Relaxed surfaces of Si9Hf4S3SeTa4As3 (P4mm)

Miller indices refer to the conventional cell with roughly a = 5.0 Å, c = 16.0 Å. A slab's termination, or an adsorbate's site, needn't be the most stable one. Unless it was free, the lattice is the bulk crystal's, which may come from another functional.

A (001) slab (3 As, 4 Hf, 3 S, 1 Se, 9 Si and 4 Ta atoms), relaxed in r2SCAN with the first 8 atoms held:
24
Lattice="4.956 0 0 0 4.956 0 0 0 29.0962" pbc="T T F"
Ta 0 0 12.679
Ta 2.478 2.478 12.693
As 2.478 0 13.791
As 0 2.478 13.791
Si 0 0 15.43
As 2.478 2.478 15.462
Ta 2.478 0 16.515
Ta 0 2.478 16.515
Se 0 0 7.32
S 2.478 2.478 7.549
Hf 2.478 0 8.546
Hf 0 2.478 8.546
Si 1.24 1.24 10.674
Si 3.716 1.24 10.674
Si 1.24 3.716 10.674
Si 3.716 3.716 10.674
Si 1.239 1.239 18.522
Si 3.717 1.239 18.522
Si 1.239 3.717 18.522
Si 3.717 3.717 18.522
Hf 0 0 20.659
Hf 2.478 2.478 20.666
S 2.478 0 21.675
S 0 2.478 21.675

A (101) slab (9 As, 12 Hf, 9 S, 3 Se, 27 Si and 12 Ta atoms), relaxed in r2SCAN with the first 24 atoms held:
72
Lattice="4.956 0 0 0 16.8302 0 0 0 27.9998" pbc="T T F"
Ta 0 8.305 12.246
Hf 2.478 16.69 12.236
S 0 0.727 12.503
As 2.478 9.368 12.573
Si 1.24 6.031 12.843
Si 3.716 6.031 12.843
Si 1.24 14.251 12.78
Si 3.716 14.251 12.78
S 2.478 2.719 13.117
Si 0 10.934 13.056
Hf 0 3.622 13.395
Ta 2.478 11.971 13.375
Ta 2.478 7.589 14.618
Hf 0 15.929 14.595
As 0 8.638 14.941
S 2.478 16.827 14.871
Si 1.24 5.302 15.208
Si 3.716 5.302 15.208
Si 1.24 13.52 15.15
Si 3.716 13.52 15.15
As 2.478 10.236 15.433
Se 0 1.897 15.457
Ta 0 11.241 15.743
Hf 2.478 2.892 15.763
S 0 2.044 7.597
As 2.478 10.562 7.603
Hf 2.478 1.325 7.811
Ta 0 9.785 7.847
Si 1.233 15.688 7.945
Si 3.723 15.688 7.945
Si 1.252 7.547 7.988
Si 3.704 7.547 7.988
S 2.478 4.177 8.254
Si 0 13.015 8.258
Hf 0 5.055 8.62
Ta 2.478 13.381 8.722
Hf 0 0.555 9.897
Ta 2.478 9.058 9.94
S 2.478 1.482 10.224
As 0 10.093 10.301
Si 1.24 6.766 10.396
Si 3.716 6.766 10.396
Si 1.24 14.998 10.383
Si 3.716 14.998 10.383
Se 0 3.372 10.689
As 2.478 11.704 10.699
Hf 2.478 4.331 10.977
Ta 0 12.709 11.024
Ta 0 6.847 16.971
Hf 2.478 15.273 16.995
As 2.478 7.907 17.32
S 0 16.125 17.269
Si 1.239 4.539 17.625
Si 3.717 4.539 17.625
Si 1.236 12.811 17.562
Si 3.72 12.811 17.562
Si 0 9.475 17.745
S 2.478 1.227 17.763
Hf 0 2.116 18.13
Ta 2.478 10.542 18.068
Ta 2.478 6.137 19.251
Hf 0 14.576 19.302
As 0 7.056 19.685
S 2.478 15.405 19.668
Si 1.229 3.845 20.04
Si 3.727 3.845 20.04
Si 1.26 12.093 19.96
Si 3.696 12.093 19.96
Hf 2.478 1.4 20.187
Ta 0 9.813 20.192
Se 0 0.526 20.57
As 2.478 9.393 20.586

A (112) slab (12 As, 16 Hf, 12 S, 4 Se, 36 Si and 16 Ta atoms), relaxed in r2SCAN with the first 40 atoms held:
96
Lattice="7.0089 0 0 0 17.5448 0 0 0 27.077" pbc="T T F"
Si 1.754 14.72 11.089
Si 5.255 14.72 11.089
Si 1.75 6.136 11.171
Si 5.258 6.136 11.171
Hf 1.752 3.474 11.923
Hf 5.257 3.474 11.923
Ta 1.752 12.184 11.895
Ta 5.257 12.184 11.895
Hf 0 16.68 11.943
Ta 0 7.98 11.975
Ta 3.504 7.967 11.969
Hf 3.504 16.711 11.957
Si 0 14.019 12.697
Si 3.504 14.021 12.694
Si 0 5.437 12.776
Si 3.504 5.435 12.779
Se 0 1.819 13.113
As 0 10.519 13.081
Si 3.504 10.489 13.068
S 3.504 1.908 13.152
S 1.752 16.842 13.925
S 5.257 16.842 13.925
As 1.752 8.287 14.02
As 5.257 8.287 14.02
Si 1.751 13.32 14.302
Si 5.258 13.32 14.302
Si 1.754 4.736 14.384
Si 5.255 4.736 14.384
Hf 1.752 2.074 15.136
Hf 5.257 2.074 15.136
Ta 1.752 10.784 15.108
Ta 5.257 10.784 15.108
Ta 0 6.567 15.182
Ta 3.504 6.58 15.188
Hf 0 15.311 15.169
Hf 3.504 15.28 15.156
Si 0 12.621 15.907
Si 3.504 12.619 15.91
Si 0 4.035 15.992
Si 3.504 4.037 15.989
S 1.74 2.214 7.506
S 5.269 2.214 7.506
As 1.678 11.087 7.749
As 5.331 11.087 7.749
Si 1.748 16.04 7.772
Si 5.26 16.04 7.772
Si 1.742 7.397 7.893
Si 5.267 7.397 7.893
Hf 0 0.746 8.698
Hf 3.504 0.67 8.652
Hf 1.694 4.751 8.767
Hf 5.315 4.751 8.767
Ta 0 9.304 8.816
Ta 3.504 9.342 8.822
Ta 1.692 13.595 8.801
Ta 5.317 13.595 8.801
Si 0 15.503 9.402
Si 3.504 15.467 9.395
Si 0 6.781 9.491
Si 3.504 6.774 9.464
Si 0 11.837 9.76
As 3.504 11.936 9.806
Se 3.504 3.204 9.929
S 0 3.272 10.002
S 1.76 0.684 10.677
S 5.249 0.684 10.677
As 1.759 9.664 10.802
As 5.249 9.664 10.802
Si 0 9.127 16.295
As 3.504 9.144 16.296
Se 3.504 0.431 16.372
S 0 0.5 16.418
S 1.741 15.487 17.096
S 5.268 15.487 17.096
As 1.74 6.861 17.298
As 5.268 6.861 17.298
Si 1.751 11.981 17.598
Si 5.258 11.981 17.598
Si 1.737 3.246 17.689
Si 5.272 3.246 17.689
Ta 0 5.136 18.323
Ta 3.504 5.095 18.306
Ta 1.736 9.456 18.251
Ta 5.273 9.456 18.251
Hf 0 14.016 18.275
Hf 3.504 14.054 18.285
Hf 1.739 0.469 18.43
Hf 5.27 0.469 18.43
Si 3.504 7.59 19.14
Si 0 11.37 19.19
Si 3.504 11.351 19.18
Si 0 2.669 19.314
Si 3.504 2.663 19.288
As 0 7.719 19.409
S 3.504 16.491 19.57
Se 0 16.422 19.78

A (102) slab (9 As, 12 Hf, 9 S, 3 Se, 27 Si and 12 Ta atoms), relaxed in r2SCAN with the first 32 atoms held:
72
Lattice="4.956 0 0 0 18.8929 0 0 0 28.6736" pbc="T T F"
Hf 0 1.276 12.215
Ta 0 10.664 12.179
Si 1.24 13.019 12.176
Si 3.716 13.019 12.176
Hf 0 15.49 12.242
Si 1.24 3.747 12.284
Si 3.716 3.747 12.284
Ta 0 6.099 12.276
S 2.478 16.29 12.735
As 2.478 7.045 12.859
Si 0 8.44 13.719
Se 0 17.982 13.778
Ta 2.478 9.364 14.289
Si 1.24 11.72 14.284
Si 3.716 11.72 14.284
Hf 2.478 18.869 14.325
Si 1.24 2.448 14.391
Si 3.716 2.448 14.391
Ta 2.478 4.81 14.393
Hf 2.478 14.218 14.369
S 0 14.99 14.845
As 0 5.745 14.969
As 2.478 7.168 15.846
S 2.478 16.764 15.938
Ta 0 8.064 16.398
Si 1.24 10.419 16.395
Si 3.716 10.419 16.395
Hf 0 17.569 16.434
Si 1.24 1.147 16.503
Si 3.716 1.147 16.503
Ta 0 3.498 16.495
Hf 0 12.89 16.461
S 2.478 3.202 7.53
Hf 0 3.984 8.045
Si 1.248 6.502 7.992
Si 3.708 6.502 7.992
As 2.478 9.482 8.349
Ta 0 8.704 8.419
Se 0 1.683 9.458
Si 0 11.643 9.597
Si 1.229 14.242 9.947
Si 3.727 14.242 9.947
Hf 2.478 2.64 10.044
Si 1.239 5.123 10.136
Si 3.717 5.123 10.136
Ta 2.478 11.859 10.151
Ta 2.478 7.443 10.251
Hf 2.478 16.614 10.335
S 0 17.313 10.33
As 0 8.32 10.859
S 2.478 0.46 11.595
As 2.478 9.773 11.655
As 2.478 4.453 17.053
S 2.478 13.71 17.058
Si 0 5.848 17.896
Hf 2.478 16.47 18.34
Se 0 15.591 18.428
Ta 2.478 2.316 18.511
Ta 2.478 6.752 18.463
Si 1.236 9.07 18.529
Si 3.72 9.07 18.529
Hf 2.478 11.575 18.6
Si 1.228 18.828 18.708
Si 3.728 18.828 18.708
As 0 3.045 19.132
S 0 12.355 19.076
Ta 0 5.533 20.346
As 2.478 4.778 20.394
Hf 0 10.299 20.572
Si 1.253 7.778 20.674
Si 3.703 7.778 20.674
S 2.478 11.092 21.103

A (203) slab (15 As, 20 Hf, 15 S, 5 Se, 45 Si and 20 Ta atoms), relaxed in r2SCAN with the first 48 atoms held:
120
Lattice="4.956 0 0 0 35.4378 0 0 0 27.8562" pbc="T T F"
Ta 0 7.196 11.999
Ta 2.478 24.927 12.005
S 2.478 1.543 12.116
Se 0 19.174 12.075
Si 1.24 4.862 12.286
Si 3.716 4.862 12.286
Si 1.24 22.582 12.284
Si 3.716 22.582 12.284
Hf 0 2.4 12.512
As 2.478 8.205 12.465
Hf 2.478 20.119 12.512
As 0 25.924 12.465
Hf 2.478 15.507 13.11
Hf 0 33.195 13.096
Si 0 9.692 13.153
As 2.478 27.441 13.167
Si 1.24 13.016 13.323
Si 3.716 13.016 13.323
Si 1.24 30.734 13.325
Si 3.716 30.734 13.325
S 0 16.33 13.491
S 2.478 34.049 13.491
Ta 2.478 10.678 13.608
Ta 0 28.397 13.608
Ta 0 23.875 14.248
Se 0 0.415 14.325
Ta 2.478 6.169 14.254
S 2.478 18.222 14.365
Si 1.24 3.823 14.534
Si 3.716 3.823 14.534
Si 1.24 21.541 14.536
Si 3.716 21.541 14.536
As 0 7.165 14.715
As 2.478 24.884 14.715
Hf 2.478 1.361 14.762
Hf 0 19.08 14.762
Hf 0 14.437 15.346
As 2.478 8.683 15.416
Si 0 26.372 15.402
Hf 2.478 32.186 15.36
Si 1.24 11.976 15.574
Si 3.716 11.976 15.574
Si 1.24 29.696 15.572
Si 3.716 29.696 15.572
S 2.478 15.29 15.74
S 0 33.009 15.74
Ta 0 9.638 15.857
Ta 2.478 27.357 15.857
S 2.478 3.75 7.647
Si 1.249 7.093 7.703
Si 3.707 7.093 7.703
As 2.478 10.103 7.705
Ta 0 9.334 7.865
Hf 0 4.593 8.059
Si 0 12.419 8.677
Si 1.232 15.108 8.73
Si 3.724 15.108 8.73
S 0 18.316 8.819
Hf 2.478 17.571 8.935
Ta 2.478 12.719 9.186
Se 0 2.469 9.738
Ta 2.478 8.299 9.831
S 2.478 20.296 9.774
Si 1.249 23.633 9.942
Si 3.707 23.633 9.942
As 2.478 26.694 9.864
Si 1.24 5.975 9.991
Si 3.716 5.975 9.991
Ta 0 25.876 10.005
Hf 2.478 3.497 10.213
As 0 9.246 10.337
Hf 0 21.105 10.254
As 2.478 10.799 10.929
Hf 0 16.521 10.889
Si 0 29.008 10.912
Si 1.24 14.09 11.049
Si 3.716 14.09 11.049
Si 1.228 31.667 10.974
Si 3.728 31.667 10.974
S 0 34.769 10.979
Hf 2.478 34.065 11.068
S 2.478 17.389 11.347
Ta 0 11.738 11.376
Ta 2.478 29.326 11.435
Ta 2.478 22.926 16.396
Ta 0 5.104 16.492
S 2.478 34.862 16.501
Si 1.239 2.727 16.824
Si 3.717 2.727 16.824
Hf 2.478 18.219 16.79
Si 1.22 20.592 16.867
Si 3.736 20.592 16.867
Hf 0 0.257 16.995
As 2.478 6.093 16.971
Se 0 17.339 16.959
As 0 23.757 16.96
Si 0 7.605 17.584
Hf 2.478 13.385 17.608
Hf 0 31.225 17.555
Si 1.235 10.893 17.84
Si 3.721 10.893 17.84
Ta 0 26.398 17.874
Si 1.261 28.684 17.878
Si 3.695 28.684 17.878
S 0 14.219 18.001
S 2.478 31.988 18.036
Ta 2.478 8.592 18.052
As 2.478 25.965 18.261
Ta 2.478 4.083 18.652
Hf 2.478 34.701 18.927
Si 1.226 1.703 19.115
Si 3.73 1.703 19.115
As 0 4.914 19.219
Se 0 33.781 19.195
Hf 0 12.352 19.73
Ta 0 7.567 20.054
Si 1.26 9.859 20.127
Si 3.696 9.859 20.127
S 2.478 13.206 20.157
As 2.478 7.14 20.413

A (201) slab (15 As, 20 Hf, 15 S, 5 Se, 45 Si and 20 Ta atoms), relaxed in r2SCAN with the first 44 atoms held:
120
Lattice="4.956 0 0 0 32.5475 0 0 0 27.2478" pbc="T T F"
Hf 2.478 0.987 11.505
Hf 0 17.228 11.5
S 0 1.884 11.644
S 2.478 18.157 11.644
Se 0 20.122 11.946
S 2.478 3.944 11.961
Hf 0 4.878 12.105
Hf 2.478 21.151 12.105
Si 1.24 14.926 12.4
Si 3.716 14.926 12.4
Si 1.24 31.2 12.398
Si 3.716 31.2 12.398
Ta 2.478 8.981 12.737
Ta 0 25.24 12.735
As 0 10.066 12.904
As 2.478 26.339 12.904
As 2.478 11.718 13.159
Si 0 27.959 13.154
Ta 0 12.758 13.319
Ta 2.478 29.032 13.319
Si 1.24 6.804 13.654
Si 3.716 6.804 13.654
Si 1.24 23.077 13.656
Si 3.716 23.077 13.656
Hf 0 0.577 13.949
Hf 2.478 16.884 13.955
S 2.478 1.506 14.093
S 0 17.78 14.093
Se 0 3.471 14.395
S 2.478 19.84 14.41
Hf 2.478 4.5 14.554
Hf 0 20.774 14.554
Si 1.24 14.549 14.847
Si 3.716 14.549 14.847
Si 1.24 30.823 14.85
Si 3.716 30.823 14.85
Ta 0 8.589 15.184
Ta 2.478 24.877 15.186
As 2.478 9.688 15.353
As 0 25.962 15.353
Si 0 11.308 15.603
As 2.478 27.614 15.608
Ta 2.478 12.381 15.768
Ta 0 28.654 15.768
Si 1.243 31.857 7.523
Si 3.713 31.857 7.523
As 0 10.407 7.763
As 2.478 26.84 7.845
Si 0 29.529 8.006
Ta 2.478 9.79 8.138
As 2.478 12.745 8.175
Ta 0 26.048 8.186
Si 1.246 23.849 8.64
Si 3.71 23.849 8.64
Ta 2.478 29.707 8.553
Si 1.226 7.587 8.663
Si 3.73 7.587 8.663
Ta 0 13.267 8.704
S 0 18.488 9.012
Hf 0 1.327 9.139
S 2.478 2.241 9.154
Se 0 4.273 9.256
Hf 2.478 17.773 9.294
S 2.478 20.581 9.393
Hf 0 21.473 9.637
Hf 2.478 5.183 9.713
Si 1.243 15.316 9.803
Si 3.713 15.316 9.803
Si 1.244 31.577 9.961
Si 3.712 31.577 9.961
Ta 0 9.365 10.344
Ta 2.478 25.637 10.352
As 2.478 10.472 10.529
As 0 26.718 10.567
As 2.478 28.351 10.726
Si 0 12.027 10.808
Ta 2.478 13.143 10.906
Ta 0 29.413 10.877
Si 1.242 7.178 11.149
Si 3.714 7.178 11.149
Si 1.24 23.443 11.134
Si 3.716 23.443 11.134
Si 1.239 6.417 16.159
Si 3.717 6.417 16.159
Si 1.238 22.682 16.154
Si 3.718 22.682 16.154
Hf 2.478 0.295 16.425
Hf 0 16.492 16.375
S 2.478 17.459 16.496
S 0 1.187 16.58
S 2.478 3.151 16.781
Se 0 19.328 16.791
Hf 0 4.085 17.017
Hf 2.478 20.38 16.989
Si 1.24 30.491 17.286
Si 3.716 30.491 17.286
Si 1.253 14.187 17.423
Si 3.703 14.187 17.423
Ta 2.478 8.27 17.543
Ta 0 24.485 17.547
As 0 9.229 17.816
As 2.478 25.446 17.895
Ta 0 11.964 17.995
Ta 2.478 28.307 18.096
As 2.478 11.099 18.243
Si 0 27.964 18.532
Si 1.232 6.085 18.64
Si 3.724 6.085 18.64
Hf 2.478 16.353 18.63
Si 1.25 22.327 18.66
Si 3.706 22.327 18.66
Hf 0 32.426 18.787
S 2.478 0.783 19.04
S 0 16.969 19.115
Hf 2.478 3.684 19.153
Hf 0 19.96 19.23
S 2.478 19.161 19.47
Se 0 2.872 19.656
Si 1.241 30.04 19.702
Si 3.715 30.04 19.702

A (201) slab (15 As, 20 Hf, 15 S, 5 Se, 45 Si and 20 Ta atoms), relaxed in r2SCAN with the first 48 atoms held:
120
Lattice="4.956 0 0 0 32.5475 0 0 0 28.5013" pbc="T T F"
Se 0 20.122 11.946
S 2.478 3.944 11.961
Hf 0 4.878 12.105
Hf 2.478 21.151 12.105
Si 1.24 14.926 12.4
Si 3.716 14.926 12.4
Si 1.24 31.2 12.398
Si 3.716 31.2 12.398
Ta 2.478 8.981 12.737
Ta 0 25.24 12.735
As 0 10.066 12.904
As 2.478 26.339 12.904
As 2.478 11.718 13.159
Si 0 27.959 13.154
Ta 0 12.758 13.319
Ta 2.478 29.032 13.319
Si 1.24 6.804 13.654
Si 3.716 6.804 13.654
Si 1.24 23.077 13.656
Si 3.716 23.077 13.656
Hf 0 0.577 13.949
Hf 2.478 16.884 13.955
S 2.478 1.506 14.093
S 0 17.78 14.093
Se 0 3.471 14.395
S 2.478 19.84 14.41
Hf 2.478 4.5 14.554
Hf 0 20.774 14.554
Si 1.24 14.549 14.847
Si 3.716 14.549 14.847
Si 1.24 30.823 14.85
Si 3.716 30.823 14.85
Ta 0 8.589 15.184
Ta 2.478 24.877 15.186
As 2.478 9.688 15.353
As 0 25.962 15.353
Si 0 11.308 15.603
As 2.478 27.614 15.608
Ta 2.478 12.381 15.768
Ta 0 28.654 15.768
Si 1.24 6.426 16.106
Si 3.716 6.426 16.106
Si 1.24 22.7 16.103
Si 3.716 22.7 16.103
Hf 2.478 0.233 16.404
Hf 0 16.473 16.399
S 0 1.129 16.542
S 2.478 17.403 16.542
Si 1.242 31.878 7.528
Si 3.714 31.878 7.528
As 2.478 26.838 7.841
Si 0 29.537 8.03
Ta 0 26.05 8.187
Si 1.246 23.852 8.633
Si 3.71 23.852 8.633
Ta 2.478 29.74 8.557
Hf 0 1.343 9.111
S 2.478 2.288 9.126
Se 0 4.424 9.144
S 0 18.391 9.065
Hf 2.478 17.698 9.374
S 2.478 20.565 9.409
Hf 0 21.476 9.641
Hf 2.478 5.055 9.841
Si 1.234 15.271 9.884
Si 3.722 15.271 9.884
Si 1.243 31.61 9.965
Si 3.713 31.61 9.965
As 2.478 10.226 10.241
Ta 2.478 25.64 10.347
Ta 0 9.399 10.537
Si 0 12.678 10.531
As 0 26.735 10.564
As 2.478 28.358 10.719
Ta 0 29.429 10.874
Ta 2.478 13.103 10.955
Si 1.248 7.205 11.065
Si 3.708 7.205 11.065
Si 1.239 23.445 11.133
Si 3.717 23.445 11.133
Hf 2.478 1.042 11.488
Hf 0 17.225 11.55
S 0 1.952 11.612
S 2.478 18.196 11.733
S 2.478 3.136 16.769
Se 0 19.347 16.885
Hf 0 4.098 16.998
Hf 2.478 20.354 17.038
Si 1.236 30.459 17.347
Si 3.72 30.459 17.347
Si 1.255 14.165 17.43
Si 3.701 14.165 17.43
Ta 2.478 8.257 17.533
Ta 0 24.491 17.604
As 0 9.207 17.825
As 2.478 25.604 17.79
Ta 0 11.947 17.997
Si 0 27.194 18.004
As 2.478 11.091 18.237
Ta 2.478 28.292 18.181
Si 1.23 6.075 18.6
Si 3.726 6.075 18.6
Si 1.242 22.307 18.574
Si 3.714 22.307 18.574
Hf 2.478 16.331 18.675
Hf 0 32.463 18.793
S 2.478 0.789 19.03
Hf 2.478 3.674 19.135
S 0 16.915 19.15
S 2.478 19.048 19.43
Hf 0 20.021 19.477
Se 0 2.852 19.635
Si 1.254 30.11 19.823
Si 3.702 30.11 19.823
Ta 2.478 24.166 19.957
As 0 25.088 20.232
Ta 0 27.892 20.367
As 2.478 27.305 20.744
Si 1.247 22.034 21.004
Si 3.709 22.034 21.004

A (100) slab (9 As, 12 Hf, 9 S, 3 Se, 27 Si and 12 Ta atoms), relaxed in r2SCAN with the first 28 atoms held:
72
Lattice="4.956 0 0 0 16.084 0 0 0 29.868" pbc="T T F"
Si 1.24 8.22 12.456
Si 3.716 8.22 12.456
Si 1.24 16.057 12.456
Si 3.716 16.057 12.456
Hf 2.478 2.144 13.694
S 0 3.051 13.694
S 2.478 5.135 13.694
Hf 0 6.08 13.694
Ta 2.478 10.232 13.694
As 0 11.33 13.694
As 2.478 13.001 13.694
Ta 0 14.054 13.694
Si 1.24 8.22 14.932
Si 3.716 8.22 14.932
Si 1.24 16.057 14.932
Si 3.716 16.057 14.932
Hf 0 2.111 16.172
S 2.478 3.051 16.172
Se 0 5.039 16.172
Hf 2.478 6.08 16.172
Ta 0 10.218 16.172
As 2.478 11.33 16.172
Si 0 12.968 16.172
Ta 2.478 14.054 16.172
Si 1.24 8.22 17.412
Si 3.716 8.22 17.412
Si 1.24 16.057 17.412
Si 3.716 16.057 17.412
Si 1.248 8.331 7.52
Si 3.709 8.331 7.52
S 0 3.004 8.589
S 2.478 5.13 8.624
As 2.478 13.205 8.594
Hf 0 6.096 8.723
As 0 11.261 8.774
Ta 2.478 10.292 8.886
Hf 2.478 2.375 9.001
Ta 0 14 8.988
Si 1.252 0.028 9.856
Si 3.704 0.028 9.856
Si 1.24 8.222 9.953
Si 3.716 8.222 9.953
Hf 0 2.145 11.238
Se 0 5.041 11.181
Hf 2.478 6.055 11.182
Si 0 12.959 11.238
Ta 2.478 14.08 11.219
S 2.478 3.112 11.294
Ta 0 10.22 11.251
As 2.478 11.36 11.258
S 2.478 5.105 18.595
Ta 2.478 10.214 18.608
As 0 11.351 18.574
As 2.478 12.983 18.636
Hf 2.478 2.19 18.669
S 0 3.112 18.687
Hf 0 6.06 18.684
Ta 0 14.071 18.654
Si 1.243 0.008 19.879
Si 3.713 0.008 19.879
Si 1.247 8.22 20.026
Si 3.709 8.22 20.026
Ta 0 10.325 20.818
Hf 2.478 5.888 20.878
Ta 2.478 14.031 20.985
Hf 0 2.131 21.064
S 2.478 3.073 21.188
As 2.478 11.113 21.25
Se 0 5.185 21.506
Si 0 13.759 21.506
Si 1.241 15.991 22.328
Si 3.715 15.991 22.328

A (100) slab (9 As, 12 Hf, 9 S, 3 Se, 27 Si and 12 Ta atoms), relaxed in r2SCAN with the first 24 atoms held:
72
Lattice="4.956 0 0 0 16.084 0 0 0 28.6304" pbc="T T F"
Hf 2.478 2.144 12.456
S 0 3.051 12.456
S 2.478 5.135 12.456
Hf 0 6.08 12.456
Ta 2.478 10.232 12.456
As 0 11.33 12.456
As 2.478 13.001 12.456
Ta 0 14.054 12.456
Si 1.24 8.22 13.694
Si 3.716 8.22 13.694
Si 1.24 16.057 13.694
Si 3.716 16.057 13.694
Hf 0 2.111 14.934
S 2.478 3.051 14.934
Se 0 5.039 14.934
Hf 2.478 6.08 14.934
Ta 0 10.218 14.934
As 2.478 11.33 14.934
Si 0 12.968 14.934
Ta 2.478 14.054 14.934
Si 1.24 8.22 16.174
Si 3.716 8.22 16.174
Si 1.24 16.057 16.174
Si 3.716 16.057 16.174
S 0 3.018 7.339
S 2.478 5.176 7.313
As 2.478 13.157 7.336
As 0 11.144 7.366
Hf 2.478 2.327 7.748
Hf 0 5.91 7.655
Ta 2.478 10.357 7.768
Ta 0 13.88 7.802
Si 1.233 8.199 8.553
Si 3.724 8.199 8.553
Si 1.246 16.081 8.569
Si 3.71 16.081 8.569
Hf 0 2.119 9.98
S 2.478 3.109 10.025
Se 0 5.003 10.005
Hf 2.478 6.068 9.961
Ta 0 10.199 9.983
As 2.478 11.366 10.035
Ta 2.478 14.069 9.973
Si 0 12.928 10.077
Si 1.242 8.209 11.16
Si 3.714 8.209 11.16
Si 1.238 16.062 11.164
Si 3.718 16.062 11.164
Hf 2.478 2.223 17.438
S 0 3.111 17.422
S 2.478 5.121 17.426
Ta 2.478 10.238 17.381
As 0 11.342 17.366
As 2.478 12.987 17.428
Ta 0 14.079 17.414
Hf 0 6.019 17.473
Si 1.241 0.026 18.636
Si 3.715 0.026 18.636
Si 1.236 8.212 18.669
Si 3.72 8.212 18.669
Ta 0 10.25 19.748
Hf 0 2.167 19.814
Hf 2.478 6.069 19.837
Ta 2.478 14.068 19.753
S 2.478 3.066 19.948
As 2.478 11.218 19.963
Se 0 5.063 20.167
Si 0 13.79 20.245
Si 1.229 8.302 21.101
Si 3.727 8.302 21.101
Si 1.244 16.017 21.093
Si 3.712 16.017 21.093

A (212) slab (15 As, 20 Hf, 15 S, 5 Se, 45 Si and 20 Ta atoms), relaxed in r2SCAN with the first 48 atoms held:
120
Lattice="11.0821 0 0 2.2164 16.6836 0 0 0 26.2119" pbc="T T F"
As 1.108 5.033 11.212
S 7.757 13.205 11.259
Si 4.987 1.94 11.488
Si 10.529 1.94 11.49
Ta 6.649 4.018 11.492
Ta 4.433 8.011 11.541
Si 6.097 10.084 11.545
Si 11.637 10.083 11.543
Hf 2.216 12.294 11.51
Hf 11.082 16.415 11.524
As 9.974 6.939 11.836
S 5.541 15.509 11.773
Si 4.433 5.359 12.272
Se 11.082 13.593 12.302
Si 2.769 2.234 12.558
Si 8.311 2.235 12.56
Ta 9.974 4.313 12.56
Ta 7.757 8.292 12.613
Si 3.878 10.379 12.614
Si 9.418 10.378 12.612
Hf 5.541 12.588 12.578
Hf 3.325 16.677 12.601
S 8.866 15.803 12.842
As 2.216 7.233 12.905
As 7.757 5.622 13.349
S 3.325 13.794 13.396
Si 0.555 2.528 13.625
Si 6.097 2.529 13.627
Ta 2.216 4.607 13.628
Hf 8.866 12.883 13.647
Hf 4.433 0.32 13.66
Ta 11.082 8.6 13.678
Si 1.664 10.673 13.682
Si 7.204 10.672 13.679
S 12.19 16.098 13.91
As 5.541 7.528 13.973
Si 11.082 5.948 14.409
Se 6.649 14.181 14.438
Hf 7.757 0.583 14.738
Si 3.878 2.824 14.696
Si 9.418 2.823 14.694
Ta 5.541 4.902 14.697
Ta 3.325 8.881 14.75
Si 4.985 10.967 14.749
Hf 12.19 13.177 14.715
Si 10.527 10.968 14.751
As 8.866 7.822 15.042
S 4.433 16.392 14.979
S 3.213 14.205 7.469
As 7.707 5.751 7.707
Si 0.569 1.122 8.224
Si 6.126 1.226 8.292
Si 1.638 9.286 8.326
Si 7.19 9.348 8.319
Hf 3.124 11.548 8.411
Ta 7.75 3.209 8.513
S 6.641 14.545 8.535
Ta 5.7 7.129 8.585
Hf 12.356 15.304 8.595
As 10.851 5.98 8.684
As 5.485 4.299 9.021
S 12.077 12.639 9.113
Si 9.434 1.308 9.216
Si 4.954 9.563 9.233
Si 3.915 1.361 9.28
Si 10.523 9.503 9.325
Hf 4.502 15.727 9.339
Hf 6.646 11.811 9.445
Ta 11.032 3.411 9.477
Ta 8.822 7.458 9.489
S 10.013 14.912 9.526
As 3.358 6.433 9.591
Si 8.939 4.822 10.121
Se 4.411 12.999 10.188
Si 1.693 1.635 10.333
Si 7.194 1.594 10.411
Si 2.736 9.784 10.419
Si 8.32 9.864 10.413
Hf 7.771 15.998 10.373
Ta 3.348 3.76 10.509
Ta 1.093 7.688 10.479
Hf 9.987 12.044 10.462
As 6.649 6.646 10.839
S 2.281 15.218 10.774
As 3.33 6.202 15.44
S 9.907 14.383 15.479
Hf 11.024 0.851 15.743
Ta 8.883 5.199 15.748
Ta 6.632 9.186 15.728
Si 1.641 3.028 15.838
Si 7.222 3.091 15.792
Si 2.791 11.322 15.824
Si 8.28 11.27 15.9
Hf 4.428 13.567 15.875
S 7.795 16.642 16
As 12.138 8.061 16.104
Ta 1.133 5.431 16.731
Hf 3.377 1.021 16.771
Ta 10.009 9.491 16.774
Si 10.489 3.408 16.93
Hf 7.682 13.874 16.91
Se 2.213 14.753 16.85
Si 5 3.297 16.958
Si 6.079 11.548 16.971
Si 11.608 11.611 17.034
S 8.924 0.268 17.106
Si 6.736 5.533 17.142
As 4.468 8.451 17.277
As 10.16 6.876 17.62
Ta 4.261 5.662 17.72
Ta 2.231 9.738 17.724
Hf 10.851 14.24 17.691
S 5.567 15.09 17.7
Hf 6.782 1.263 17.768
Si 2.779 3.517 17.935
Si 3.863 11.69 17.945
Si 8.245 3.584 17.951
Si 9.375 11.791 18.017
Si 2.429 7.296 18.469
Se 8.88 15.408 18.996
